Relaxed structures: In0.625Ga0.375As0.875P0.125/In0.5Al0.5As0.5P0.5 on InP(001)

Each layer is strained to the substrate's lattice, and an alloy is one quasirandom cell.

A superlattice of the two layers (Al12As34Ga9In27P14), relaxed in r2SCAN:
96
Lattice="8.3226 0 0 0 8.3226 0 0 0 34.64" pbc="T T T"
In 4.17 0.044 0.779
In 8.315 0.01 0.795
In 4.159 4.115 0.819
In 0.003 4.158 0.8
As 2.099 0.034 2.388
As 2.089 4.135 2.398
As 6.235 4.241 2.361
As 6.226 8.25 2.367
Ga 2.112 6.241 3.725
Ga 2.11 2.089 3.795
In 6.207 2.09 3.841
Ga 6.196 6.238 3.761
As 0.003 6.229 5.022
As 0.117 2.1 5.186
As 4.143 6.23 5.194
As 4.039 2.101 5.335
In 0.04 8.274 6.62
Ga 4.113 8.286 6.61
In 0.034 4.218 6.687
Ga 4.118 4.208 6.69
P 6.134 4.169 7.993
As 6.138 8.321 7.993
P 2.182 4.27 8.111
As 2.18 8.212 8.12
In 2.122 2.124 9.531
In 6.196 2.124 9.52
Ga 2.133 6.188 9.516
In 6.205 6.204 9.523
As 0.119 6.222 10.924
As 4.053 6.234 11.012
As 4.16 2.08 11.144
As 8.321 2.09 11.055
In 0.051 4.203 12.594
In 4.118 4.205 12.628
In 0.056 8.272 12.569
In 4.11 8.27 12.641
As 6.246 4.286 14.104
As 6.262 8.19 14.111
As 2.085 4.17 14.252
As 2.062 8.308 14.279
In 6.227 2.082 15.511
Ga 2.089 2.096 15.604
Ga 2.085 6.22 15.647
Ga 6.237 6.231 15.581
As 4.09 2.076 17.045
As 0.068 2.171 16.976
As 8.291 6.149 16.967
As 4.193 6.236 17.017
In 8.308 0.008 18.427
Al 8.27 4.147 18.402
Al 4.208 4.152 18.394
Al 4.168 8.321 18.388
P 6.237 4.057 19.716
As 2.079 4.18 19.67
As 2.196 8.312 19.819
As 6.118 0.104 19.871
Al 6.212 2.175 21.224
In 6.231 6.157 21.216
In 2.12 2.133 21.296
In 2.085 6.197 21.319
P 8.193 2.105 22.558
P 4.302 2.224 22.68
P 8.29 6.227 22.701
As 4.19 6.125 22.85
In 8.231 0.044 24.077
In 4.246 0.101 24.135
In 8.277 4.121 24.128
Al 4.205 4.071 24.182
P 2.177 4.027 25.454
As 2.061 0.118 25.573
P 6.142 4.141 25.581
P 6.258 0.016 25.695
Al 6.259 2.115 26.89
Al 2.063 2.167 26.92
In 2.127 6.153 26.898
Al 6.212 6.207 26.854
P 8.305 2.223 28.139
As 4.18 2.097 28.266
As 8.203 6.111 28.264
As 4.3 6.224 28.397
In 8.281 0.087 29.556
Al 8.232 4.069 29.64
Al 4.207 0.042 29.659
Al 4.256 4.112 29.71
As 2.06 4.126 30.888
As 2.152 0.027 30.971
As 6.176 0.131 31.12
P 6.267 4.018 31.054
In 2.031 6.215 32.446
In 2.088 2.104 32.547
In 6.289 6.184 32.459
Al 6.246 2.136 32.555
P 4.27 2.104 33.91
P 8.224 2.09 33.923
As 4.149 6.221 33.944
P 0.011 6.239 33.971
